Relaxed structures from a DFT study of an O vacancy holding one H in amorphous In-Ga-Zn oxide (In:Ga:Zn = 2:1:1)

They can include metastable forms and reference structures, such as a clean host or a free molecule. Learned potentials proposed many of the starting structures, and made any amorphous part.

A periodic cell (Ga18HIn36O98Zn18, charge +1), relaxed in HSE06:
171
Lattice="13.0108 0 0 0 13.0108 0 0 0 13.0108" pbc="T T T"
O 7.32 3.358 0.102
Zn 5.269 6.355 0.23
O 5.639 10.581 0.174
In 12.215 0.6 0.258
Zn 8.155 5.061 0.273
O 8.989 6.813 0.266
Zn 4.546 3.29 0.544
O 11.686 6.833 0.454
O 5.491 1.349 0.682
Zn 10.529 11.025 0.694
Ga 7.309 1.639 0.815
O 12.846 4.035 0.784
In 1.413 10.662 1.006
O 6.424 7.688 1.051
Ga 0.148 5.82 1.163
O 4.589 5.016 1.34
Zn 2.363 7.614 1.409
Zn 1.331 2.978 1.484
Zn 11.089 3.268 1.537
O 9.647 4.648 1.521
O 0.648 8.655 1.542
O 3.142 2.49 1.642
In 3.702 0.515 1.678
O 12.477 11.029 1.993
In 10.267 6.691 2.134
Zn 5.93 10.692 2.062
O 11.622 0.8 2.229
O 1.674 6.002 2.235
O 1.429 0.19 2.305
O 8.345 1.664 2.317
O 9.689 11.635 2.32
O 10.4 8.759 2.625
Zn 12.282 9.267 2.849
Zn 9.762 0.479 2.886
O 12.123 5.909 2.929
O 4.708 12.164 2.864
Ga 12.762 12.573 2.923
In 8.595 3.646 2.983
In 7.004 7.72 3.031
H 1.814 0.63 3.101
Ga 4.973 4.9 3.116
O 7.553 9.824 3.052
O 6.513 3.884 3.164
O 5.095 9.429 3.32
Ga 9.379 10.144 3.324
In 3.161 10.327 3.304
O 0.95 3.18 3.433
O 10.648 3.096 3.526
O 8.573 6.399 3.486
O 2.687 8.109 3.735
O 5.391 6.612 3.783
In 0.899 6.864 3.945
In 12.301 4.182 4.237
O 2.917 1.008 4.29
Ga 2.498 2.839 4.333
O 3.861 4.117 4.367
O 12.962 8.6 4.566
Ga 4.137 7.63 4.705
Ga 6.289 9.876 4.747
O 12.908 12.331 4.692
Zn 6.526 3.116 4.899
In 4.707 12.937 4.953
O 9.691 0.532 5.132
O 8.519 3.829 5.113
O 9.891 10.502 5.102
Ga 8.816 5.756 5.228
O 6.352 1.252 5.303
O 3.204 11.285 5.262
Zn 1.736 12.702 5.34
O 7.485 8.619 5.405
O 6.362 11.566 5.371
O 0.341 5.587 5.599
O 10.581 5.809 5.582
In 10.116 2.556 5.771
O 4.944 8.965 5.805
In 11.257 11.944 5.841
In 7.846 12.891 5.946
O 12.058 3.088 6.041
O 2.249 3.078 6.196
O 4.032 6.564 6.275
Ga 0.403 9.011 6.264
O 7.597 6.143 6.489
O 5.79 3.75 6.575
In 3.803 4.494 6.614
Ga 11.881 6.251 6.723
In 8.855 9.465 6.718
O 2.145 8.86 6.829
O 4.202 0.476 7.019
In 6.021 7.471 7.026
O 12.478 10.443 6.995
O 1.24 0.066 7.119
In 3.786 10.202 7.106
In 0.593 3.935 7.238
O 12.765 7.691 7.424
O 8.733 11.487 7.421
In 5.541 1.914 7.571
O 11.334 12.987 7.681
O 9.3 2.848 7.752
O 7.233 0.684 7.865
In 2.546 1.418 7.933
In 7.247 4.673 7.913
O 10.088 8.288 7.864
O 2.314 5.291 8.077
In 2.86 7.305 8.054
O 12.027 5.103 8.231
O 7.365 8.61 8.252
O 4.599 8.51 8.442
In 0.635 11.599 8.352
O 3.86 3.014 8.48
O 5.379 11.008 8.52
O 5.752 5.967 8.566
Ga 10.006 12.168 8.625
O 0.942 2.503 8.709
O 2.642 10.918 8.799
Zn 12.422 1.29 8.893
Zn 8.759 7.315 8.929
In 11.803 8.907 8.867
Zn 7.063 12.081 8.946
Ga 8.284 1.857 8.971
O 6.674 2.959 9.096
O 8.786 5.417 9.137
In 10.31 4.001 9.32
Ga 6.111 9.415 9.372
O 10.722 10.749 9.55
O 9.051 0.266 9.722
O 0.292 10.073 9.786
Ga 4.144 11.774 9.758
In 2.876 4.169 9.889
O 3.225 0.425 9.973
Zn 12.811 5.843 9.959
O 2.197 7.86 10.012
O 0.17 12.818 10.011
O 11.356 2.319 10.125
O 7.541 10.635 10.207
Zn 5.529 6.53 10.347
Ga 2.066 9.693 10.359
O 12.032 7.567 10.547
O 8.688 2.824 10.592
O 5.737 12.62 10.64
O 1.036 4.567 10.733
O 9.037 7.981 10.82
O 3.805 5.736 10.934
O 11.196 4.931 11.013
In 9.525 10.009 11.01
O 3.783 10.352 10.964
In 6.733 3.679 11.115
O 5.922 8.47 11.074
Zn 12.255 11.341 11.186
In 1.662 0.28 11.44
In 9.732 1.233 11.534
O 4.689 3.08 11.527
Ga 2.592 6.918 11.575
In 4.682 1.037 11.65
In 12.537 3.366 11.668
In 10.441 6.675 11.74
O 6.628 5.695 11.809
In 7.067 11.658 12.059
Ga 4.642 9.358 12.238
O 1.542 9.567 12.161
O 10.773 12.482 12.197
O 11.296 9.831 12.286
O 0.755 1.846 12.47
In 7.631 8.211 12.496
In 12.858 8.395 12.501
O 7.962 0.451 12.562
O 1.188 6.682 12.676
O 0.501 12.042 12.675
O 3.278 12.986 12.729
O 8.454 10.178 12.773
O 10.963 2.28 12.877
O 3.755 7.838 12.896

A periodic cell (Ga18HIn36O98Zn18, charge +1), relaxed in r2SCAN:
171
Lattice="13.0108 0 0 0 13.0108 0 0 0 13.0108" pbc="T T T"
In 12.228 0.607 0.138
O 7.309 3.375 0.137
Zn 8.125 5.11 0.241
Zn 5.269 6.329 0.247
O 5.625 10.523 0.202
O 9.01 6.863 0.251
O 11.731 6.906 0.435
Zn 4.247 3.283 0.585
O 5.32 1.466 0.736
O 12.822 4.02 0.698
In 1.291 10.768 0.725
Zn 10.544 11.047 0.706
Ga 7.137 1.688 0.888
Ga 0.147 5.78 1.108
O 6.448 7.63 1.096
O 4.512 5.007 1.34
Zn 2.36 7.611 1.309
Zn 11.084 3.361 1.466
O 9.633 4.696 1.469
Zn 1.034 2.741 1.641
O 0.85 8.875 1.574
O 2.92 2.451 1.726
In 3.52 0.474 1.873
O 12.371 11.11 1.902
O 0.006 1.005 1.973
In 10.285 6.746 2.096
Zn 5.715 10.855 2.089
O 1.656 6.048 2.163
O 9.664 11.745 2.338
O 8.19 1.692 2.383
O 2.052 11.773 2.43
O 10.371 8.868 2.517
Zn 12.306 9.31 2.815
O 12.084 5.841 2.868
Ga 0.21 12.45 2.853
O 5.023 12.479 2.877
In 8.622 3.677 2.954
O 7.443 9.868 3.021
Zn 9.345 0.413 3.106
Ga 4.975 4.914 3.102
In 7.074 7.71 3.077
O 6.54 3.952 3.184
O 4.806 9.663 3.325
Ga 9.302 10.197 3.278
O 10.659 2.956 3.39
O 0.921 3.387 3.511
O 8.646 6.394 3.499
O 5.392 6.644 3.755
In 2.813 10.192 3.848
In 0.85 6.744 3.924
O 2.615 8.005 3.859
O 2.938 1.023 4.177
Ga 2.491 2.859 4.255
In 12.166 4.164 4.288
O 3.871 4.136 4.361
O 12.708 8.387 4.51
H 1.159 10.27 4.649
O 12.93 12.537 4.617
Ga 4.124 7.558 4.738
Ga 6.195 9.906 4.672
Zn 6.574 3.149 4.903
In 4.776 13.008 4.944
O 9.623 0.529 5.109
O 8.58 3.823 5.096
O 9.831 10.564 5.052
Ga 8.88 5.741 5.239
O 7.437 8.609 5.315
Zn 1.771 12.872 5.305
O 6.433 1.298 5.376
O 10.663 5.718 5.538
O 3.321 11.47 5.465
O 6.351 11.533 5.453
O 0.35 5.542 5.619
In 11.288 11.995 5.74
O 4.927 8.943 5.768
In 10.075 2.498 5.873
Ga 0.465 9.114 6.034
In 7.823 12.848 6.045
O 12.015 3.033 6.099
O 2.256 3.036 6.164
O 4.077 6.537 6.31
O 7.703 6.179 6.521
O 5.852 3.8 6.575
In 3.813 4.463 6.616
Ga 11.922 6.332 6.683
In 8.829 9.475 6.653
O 2.176 8.945 6.79
O 12.461 10.489 6.881
O 4.229 0.542 7.018
In 6.053 7.476 7.014
O 1.184 0.166 7.073
In 3.881 10.251 7.144
In 0.611 3.971 7.22
O 12.853 7.776 7.303
O 8.723 11.472 7.464
O 11.22 0.117 7.557
In 5.577 1.957 7.588
O 9.182 2.932 7.783
O 10.11 8.264 7.757
O 7.24 0.697 7.948
In 2.558 1.473 7.886
In 7.319 4.679 7.941
In 2.821 7.33 7.99
O 2.306 5.298 8.06
O 12.035 5.179 8.209
O 7.397 8.665 8.217
In 0.695 11.593 8.232
O 3.89 3.066 8.443
O 4.624 8.544 8.432
O 5.838 6.009 8.579
O 5.437 11.054 8.553
Ga 10.02 12.227 8.597
O 0.975 2.563 8.742
In 11.831 8.94 8.735
Zn 12.415 1.345 8.787
O 2.68 10.974 8.805
Zn 8.784 7.363 8.902
Zn 7.109 12.115 9.041
Ga 8.264 1.888 9.057
O 6.645 2.993 9.159
O 8.827 5.482 9.195
In 10.333 4.056 9.314
Ga 6.139 9.43 9.376
O 10.742 10.786 9.507
O 0.32 10.078 9.689
O 9.06 0.273 9.764
Ga 4.195 11.812 9.783
O 0.114 12.83 9.838
In 2.901 4.147 9.911
Zn 12.842 5.906 9.905
O 3.27 0.463 9.951
O 2.195 7.864 9.963
O 11.362 2.371 10.053
Ga 2.105 9.71 10.265
O 7.544 10.649 10.265
Zn 5.58 6.548 10.351
O 12.022 7.611 10.47
O 8.661 2.844 10.659
O 1.08 4.695 10.735
O 5.724 12.646 10.733
O 9.018 8.036 10.8
O 3.858 5.751 10.907
O 3.817 10.351 10.939
O 11.229 4.975 11.016
In 9.538 10.059 11.011
Zn 12.185 11.366 10.998
O 5.953 8.469 11.072
In 6.616 3.654 11.183
In 1.639 0.306 11.266
O 4.512 3.084 11.54
Ga 2.596 6.892 11.511
In 9.614 1.238 11.637
In 12.57 3.406 11.578
In 10.428 6.719 11.697
In 4.581 1.008 11.781
O 6.622 5.691 11.844
O 1.594 9.547 12.069
In 7.049 11.657 12.14
O 0.733 1.853 12.238
Ga 4.645 9.334 12.212
O 10.693 12.476 12.206
O 11.33 9.859 12.251
In 12.871 8.408 12.388
O 0.419 12.045 12.403
In 7.631 8.273 12.545
O 7.85 0.485 12.665
O 1.2 6.739 12.652
O 8.506 10.223 12.83
O 3.115 12.945 12.816
O 10.925 2.238 12.92
O 3.772 7.816 12.869

A periodic cell (Ga18HIn36O98Zn18, charge +1), relaxed in HSE06:
171
Lattice="13.0108 0 0 0 13.0108 0 0 0 13.0108" pbc="T T T"
In 12.236 0.636 0.118
O 7.341 3.341 0.138
O 9.01 6.847 0.248
O 5.605 10.52 0.207
Zn 8.121 5.093 0.255
Zn 5.259 6.318 0.253
O 11.724 6.908 0.439
Zn 4.269 3.26 0.593
O 12.817 4.024 0.691
In 1.264 10.775 0.722
Zn 10.566 11.067 0.723
O 5.333 1.43 0.751
Ga 7.142 1.662 0.892
Ga 0.132 5.781 1.111
O 6.449 7.624 1.077
Zn 2.329 7.616 1.272
Zn 11.067 3.37 1.44
O 4.541 4.984 1.352
O 9.613 4.702 1.505
O 0.826 8.88 1.542
Zn 1.038 2.741 1.647
O 2.923 2.429 1.72
In 3.522 0.464 1.862
O 12.375 11.124 1.91
O 13.004 1.01 1.956
In 10.279 6.747 2.108
Zn 5.694 10.853 2.097
O 1.636 6.067 2.156
O 8.197 1.666 2.384
O 9.65 11.714 2.358
O 2.055 11.796 2.387
O 10.391 8.854 2.547
Zn 12.321 9.32 2.826
Ga 0.227 12.465 2.844
O 12.08 5.848 2.868
O 4.997 12.473 2.889
In 8.633 3.633 2.961
Zn 9.331 0.378 3.133
Ga 4.998 4.91 3.111
In 7.056 7.71 3.051
O 7.453 9.829 3.054
O 6.569 3.966 3.208
O 4.812 9.666 3.345
Ga 9.314 10.171 3.305
O 10.674 2.958 3.374
O 0.938 3.392 3.513
O 8.642 6.45 3.505
O 5.393 6.653 3.745
In 0.862 6.753 3.922
O 2.624 7.997 3.876
In 2.833 10.199 3.856
O 2.941 1.023 4.194
Ga 2.504 2.853 4.253
In 12.175 4.161 4.258
O 3.885 4.129 4.357
O 12.76 8.405 4.521
H 1.167 10.316 4.507
O 12.926 12.552 4.606
Ga 4.132 7.559 4.744
Ga 6.204 9.909 4.695
In 4.78 0.004 4.95
Zn 6.589 3.151 4.923
O 9.611 0.538 5.132
O 8.603 3.825 5.085
O 9.857 10.561 5.073
Ga 8.868 5.752 5.225
Zn 1.773 12.857 5.312
O 6.438 1.299 5.38
O 7.437 8.645 5.382
O 6.369 11.554 5.429
O 10.644 5.752 5.533
O 3.339 11.466 5.486
O 0.339 5.546 5.598
In 11.31 11.986 5.742
O 4.924 8.945 5.774
In 10.079 2.503 5.868
O 12.008 3.056 6.067
Ga 0.449 9.072 6.084
In 7.814 12.866 6.068
O 2.263 3.055 6.156
O 4.099 6.534 6.31
O 7.663 6.159 6.487
O 5.842 3.8 6.587
In 3.816 4.468 6.595
Ga 11.918 6.312 6.67
In 8.828 9.506 6.681
O 2.17 8.923 6.786
O 12.505 10.499 6.869
O 4.241 0.585 7.01
In 6.072 7.499 7.01
O 1.212 0.161 7.088
In 0.606 3.965 7.182
In 3.868 10.24 7.153
O 12.803 7.767 7.324
O 8.713 11.491 7.474
O 11.246 0.07 7.562
In 5.581 1.978 7.609
O 9.219 2.901 7.779
O 10.094 8.324 7.799
In 2.571 1.48 7.876
In 7.292 4.707 7.945
O 7.228 0.707 7.969
O 2.301 5.318 8.02
In 2.858 7.332 7.988
O 12.038 5.163 8.187
O 7.39 8.666 8.239
In 0.698 11.599 8.241
O 3.882 3.081 8.449
O 4.617 8.553 8.423
O 5.85 6.051 8.581
O 5.423 11.048 8.568
Ga 10.023 12.224 8.604
O 0.999 2.584 8.708
Zn 12.44 1.35 8.802
In 11.82 8.942 8.766
O 2.671 10.956 8.809
Zn 8.783 7.372 8.916
Ga 8.28 1.893 9.05
O 6.667 3.021 9.149
O 8.841 5.477 9.138
Zn 7.093 12.119 9.057
In 10.337 4.061 9.287
Ga 6.134 9.429 9.383
O 10.73 10.791 9.534
O 0.311 10.08 9.681
O 9.078 0.283 9.762
In 2.83 4.175 9.839
Ga 4.183 11.797 9.798
O 0.131 12.832 9.842
Zn 12.806 5.911 9.887
O 2.2 7.862 9.95
O 3.269 0.446 9.953
O 11.386 2.414 10.02
Ga 2.092 9.701 10.265
O 7.545 10.649 10.272
Zn 5.561 6.521 10.366
O 12.014 7.618 10.486
O 8.655 2.817 10.665
O 1.049 4.703 10.714
O 9.029 8.028 10.816
O 5.714 12.623 10.752
O 3.818 5.724 10.874
O 3.805 10.335 10.945
O 11.203 4.986 11.002
In 9.532 10.048 11.023
Zn 12.186 11.371 11.008
O 5.953 8.463 11.074
In 6.63 3.624 11.195
In 1.647 0.316 11.27
Ga 2.581 6.88 11.493
O 4.58 3.048 11.569
In 12.55 3.421 11.567
In 9.583 1.219 11.658
In 10.434 6.72 11.713
In 4.596 0.994 11.789
O 6.609 5.658 11.845
O 1.566 9.56 12.063
In 7.036 11.628 12.143
O 0.715 1.864 12.197
Ga 4.646 9.322 12.208
O 10.7 12.495 12.234
O 11.325 9.865 12.257
In 12.862 8.412 12.399
O 0.423 12.066 12.406
In 7.635 8.249 12.535
O 1.191 6.744 12.64
O 7.844 0.446 12.674
O 3.763 7.802 12.845
O 8.479 10.193 12.816
O 3.117 12.97 12.803
O 10.916 2.246 12.889

A periodic cell (Ga18HIn36O98Zn18, charge +1), relaxed in r2SCAN:
171
Lattice="13.0108 0 0 0 13.0108 0 0 0 13.0108" pbc="T T T"
In 12.286 0.625 0.097
O 7.283 3.412 0.149
Zn 8.192 5.1 0.193
Zn 5.443 6.292 0.195
O 9.012 6.869 0.23
O 5.671 10.464 0.19
O 11.718 6.885 0.45
In 2.153 11.086 0.427
Zn 4.244 3.328 0.596
Zn 10.572 11.114 0.738
O 12.816 4.075 0.776
O 5.34 1.421 0.881
Ga 7.162 1.733 0.928
O 6.545 7.609 1.118
Ga 0.155 5.837 1.238
Zn 2.896 6.772 1.181
O 4.402 5.137 1.348
O 9.682 4.702 1.448
Zn 11.09 3.308 1.532
O 2.919 2.513 1.747
Zn 1.008 2.736 1.676
O 0.422 8.489 1.834
H 1.287 8.919 1.911
O 12.239 11.111 1.909
In 3.563 0.559 2.001
O 12.847 1.073 1.998
In 10.259 6.77 2.098
Zn 5.891 10.669 2.074
O 9.599 11.816 2.341
O 8.253 1.785 2.393
O 1.697 5.953 2.353
O 1.962 12 2.442
O 10.297 8.854 2.623
Ga 0.133 12.442 2.754
O 12.102 5.982 2.928
O 4.785 12.108 2.94
In 8.608 3.803 2.965
Zn 12.128 9.504 2.974
O 7.509 9.93 3.046
Zn 9.376 0.48 3.129
O 6.49 3.935 3.126
Ga 4.962 4.954 3.122
In 7.054 7.747 3.109
Ga 9.318 10.276 3.312
O 5.09 9.364 3.381
In 3.188 10.399 3.41
O 10.658 3.082 3.477
O 8.594 6.331 3.479
O 0.893 3.303 3.555
O 5.368 6.648 3.788
In 0.853 7.038 3.901
O 2.608 8.306 3.915
O 3.034 1.05 4.21
Ga 2.5 2.873 4.26
In 12.228 4.287 4.289
O 3.878 4.135 4.361
O 12.826 8.711 4.622
O 12.976 12.339 4.566
Ga 4.155 7.746 4.691
Ga 6.326 9.9 4.758
Zn 6.558 3.126 4.856
In 4.778 12.937 5
O 9.667 0.588 5.121
O 8.53 3.864 5.107
O 9.861 10.629 5.09
Zn 1.766 12.792 5.218
O 6.427 1.272 5.344
Ga 8.831 5.786 5.259
O 7.561 8.607 5.308
O 3.23 11.35 5.336
O 6.398 11.55 5.485
O 0.331 5.693 5.599
O 10.612 5.811 5.557
In 10.098 2.588 5.821
In 11.338 12.038 5.771
O 5.014 9.009 5.871
In 7.886 12.874 6.043
O 12.045 3.116 6.096
O 2.26 3.057 6.158
O 4.033 6.619 6.254
Ga 0.42 9.102 6.277
O 5.855 3.775 6.542
O 7.635 6.191 6.529
In 3.851 4.518 6.562
Ga 11.881 6.365 6.709
In 8.882 9.493 6.692
O 2.149 8.978 6.873
O 1.208 0.153 7.019
O 4.254 0.447 7.035
O 12.472 10.539 7
In 6.005 7.464 7.063
In 3.852 10.264 7.148
In 0.625 4.029 7.18
O 12.816 7.759 7.452
O 8.758 11.494 7.502
O 11.257 0.168 7.578
In 5.596 1.924 7.554
In 2.575 1.478 7.778
O 9.201 2.929 7.769
O 10.13 8.288 7.824
O 7.256 0.68 7.943
In 7.28 4.677 7.937
O 2.303 5.288 7.987
In 2.832 7.326 7.999
O 12.01 5.169 8.19
O 7.385 8.661 8.219
In 0.748 11.635 8.298
O 3.927 3.024 8.372
O 4.591 8.522 8.501
O 5.744 5.956 8.569
O 5.433 11.029 8.598
Ga 10.072 12.262 8.622
Zn 12.439 1.414 8.803
O 1.098 2.647 8.788
O 2.708 10.959 8.844
Zn 8.767 7.38 8.933
In 11.814 8.989 8.869
Ga 8.284 1.885 9.042
Zn 7.134 12.069 9.002
O 6.656 2.965 9.143
O 8.795 5.492 9.165
In 10.297 4.067 9.314
Ga 6.146 9.414 9.402
O 10.786 10.838 9.557
O 9.096 0.306 9.778
In 2.797 4.053 9.75
Zn 12.708 5.989 9.825
O 0.358 10.125 9.769
Ga 4.186 11.777 9.839
O 0.118 12.902 9.844
O 3.316 0.469 9.994
O 2.092 7.78 9.955
O 11.434 2.464 10.054
Zn 5.431 6.536 10.347
O 7.575 10.658 10.278
Ga 2.084 9.61 10.356
O 12.062 7.674 10.563
O 8.686 2.862 10.652
O 1.091 4.926 10.723
O 3.748 5.616 10.817
O 9.039 8.088 10.803
O 5.717 12.602 10.783
O 11.204 5.034 10.993
In 9.566 10.112 11.045
O 5.96 8.451 11.063
O 3.746 10.345 11.063
Zn 12.284 11.336 11.105
In 1.639 0.452 11.204
In 6.632 3.641 11.161
Ga 2.211 6.472 11.301
O 4.589 3.031 11.637
In 9.615 1.252 11.663
In 12.504 3.509 11.666
In 10.462 6.799 11.719
O 6.635 5.676 11.758
In 4.65 0.977 11.857
O 0.767 1.976 12.237
O 1.583 9.5 12.182
In 7.07 11.66 12.157
O 10.743 12.512 12.207
Ga 4.637 9.233 12.264
O 11.333 9.881 12.286
O 0.575 12.091 12.427
In 7.649 8.315 12.539
O 7.833 0.532 12.668
In 12.885 8.485 12.664
O 1.291 6.708 12.845
O 10.959 2.281 12.903
O 3.959 7.65 12.871
O 8.532 10.258 12.862
O 3.134 12.959 12.891

A periodic cell (Ga18HIn36O98Zn18, charge +1), relaxed in HSE06:
171
Lattice="13.0108 0 0 0 13.0108 0 0 0 13.0108" pbc="T T T"
In 12.26 0.652 0.041
O 7.335 3.36 0.156
Zn 8.222 5.06 0.191
Zn 5.457 6.28 0.208
O 9.032 6.832 0.209
O 5.678 10.436 0.212
O 11.725 6.905 0.444
Zn 4.263 3.296 0.635
In 2.076 11.076 0.609
O 12.794 4.077 0.737
Zn 10.617 11.122 0.763
O 5.334 1.4 0.946
Ga 7.15 1.706 0.968
O 6.579 7.591 1.099
Ga 0.136 5.833 1.218
Zn 2.887 6.752 1.153
O 4.424 5.122 1.359
Zn 11.077 3.272 1.512
O 9.679 4.696 1.484
Zn 0.979 2.733 1.654
O 2.9 2.519 1.79
O 0.429 8.487 1.821
H 1.288 8.924 1.906
O 12.277 11.139 1.926
O 12.675 1.155 1.958
In 3.543 0.562 2.053
In 10.253 6.774 2.101
Zn 5.891 10.679 2.098
O 1.669 5.955 2.32
O 8.251 1.761 2.42
O 9.625 11.797 2.375
O 1.875 12.248 2.55
O 10.32 8.853 2.632
Ga 0.045 12.559 2.762
O 12.09 5.979 2.909
In 8.613 3.773 2.972
Zn 12.152 9.515 2.967
O 4.793 12.117 2.95
O 6.508 3.933 3.145
Ga 5 4.972 3.124
In 7.038 7.778 3.088
O 7.528 9.921 3.061
Zn 9.371 0.455 3.167
Ga 9.336 10.258 3.34
In 3.177 10.361 3.294
O 5.12 9.353 3.405
O 10.651 3.076 3.477
O 0.885 3.301 3.531
O 8.58 6.389 3.468
O 5.391 6.663 3.785
In 0.862 7.043 3.876
O 2.627 8.256 3.924
Ga 2.524 2.897 4.179
In 12.225 4.285 4.243
O 3.094 1.094 4.253
O 3.88 4.173 4.334
O 12.875 8.725 4.61
O 12.889 12.441 4.569
Ga 4.178 7.756 4.699
Ga 6.333 9.906 4.782
Zn 6.569 3.119 4.878
In 4.782 12.921 5.003
O 8.539 3.884 5.099
O 9.893 10.621 5.114
Zn 1.766 12.726 5.119
O 9.636 0.6 5.161
Ga 8.8 5.818 5.238
O 7.581 8.648 5.35
O 3.243 11.308 5.274
O 6.426 1.27 5.371
O 10.571 5.89 5.54
O 6.417 11.565 5.478
O 0.3 5.708 5.555
In 10.088 2.601 5.803
In 11.338 12.03 5.813
O 5.023 9.017 5.889
O 2.243 3.123 6.087
O 12.015 3.164 6.056
In 7.867 12.895 6.09
O 4.065 6.626 6.259
Ga 0.438 9.101 6.276
In 3.848 4.54 6.512
O 7.572 6.172 6.489
O 5.829 3.768 6.551
Ga 11.864 6.387 6.67
In 8.885 9.523 6.718
O 2.156 8.965 6.889
O 1.254 0.096 6.959
O 4.25 0.465 7.027
O 12.519 10.549 7.007
In 0.599 4.068 7.112
In 6.015 7.486 7.073
In 3.84 10.267 7.139
O 12.783 7.776 7.428
O 8.774 11.516 7.511
O 11.285 0.134 7.613
In 2.539 1.536 7.581
In 5.578 1.93 7.579
O 9.225 2.893 7.76
In 7.238 4.702 7.937
O 2.29 5.318 7.927
O 10.127 8.352 7.861
O 7.228 0.683 7.983
In 2.87 7.336 8.002
O 11.999 5.188 8.144
O 7.386 8.658 8.237
O 3.885 3.013 8.335
In 0.788 11.65 8.306
O 4.595 8.533 8.497
O 5.745 5.99 8.577
O 5.443 11.023 8.624
O 1.096 2.664 8.673
Ga 10.079 12.26 8.653
Zn 12.471 1.409 8.827
O 2.729 10.96 8.842
Zn 8.783 7.39 8.941
In 11.836 9.013 8.864
Ga 8.286 1.893 9.037
O 6.658 2.994 9.135
O 8.808 5.487 9.087
Zn 7.123 12.079 9.061
In 10.301 4.079 9.263
Ga 6.146 9.403 9.412
In 2.711 4.056 9.642
O 10.8 10.842 9.588
O 9.098 0.313 9.787
Zn 12.671 5.998 9.787
O 0.384 10.129 9.762
Ga 4.196 11.747 9.87
O 0.178 12.904 9.86
O 11.466 2.526 9.995
O 2.109 7.772 9.955
O 3.36 0.415 10.129
O 7.605 10.645 10.296
Zn 5.412 6.481 10.371
Ga 2.095 9.598 10.386
O 12.071 7.688 10.551
O 8.663 2.827 10.659
O 1.05 4.917 10.67
O 3.702 5.546 10.773
O 9.069 8.08 10.814
O 5.742 12.559 10.839
O 11.178 5.049 10.961
O 3.778 10.283 11.044
O 5.984 8.429 11.07
In 9.589 10.099 11.062
Zn 12.327 11.309 11.123
In 6.63 3.583 11.187
In 1.671 0.405 11.273
Ga 2.183 6.427 11.26
In 12.468 3.511 11.638
In 9.538 1.22 11.702
O 4.663 2.945 11.711
In 10.494 6.809 11.722
O 6.617 5.616 11.762
In 4.655 0.9 11.931
O 0.742 1.971 12.192
O 1.572 9.556 12.198
In 7.081 11.602 12.178
O 10.716 12.513 12.225
Ga 4.66 9.21 12.27
O 11.355 9.879 12.296
In 7.674 8.279 12.522
O 0.562 12.1 12.483
O 7.808 0.476 12.725
In 12.913 8.486 12.658
O 10.921 2.296 12.84
O 1.289 6.696 12.807
O 3.98 7.63 12.868
O 8.534 10.208 12.857
O 3.129 12.915 12.974
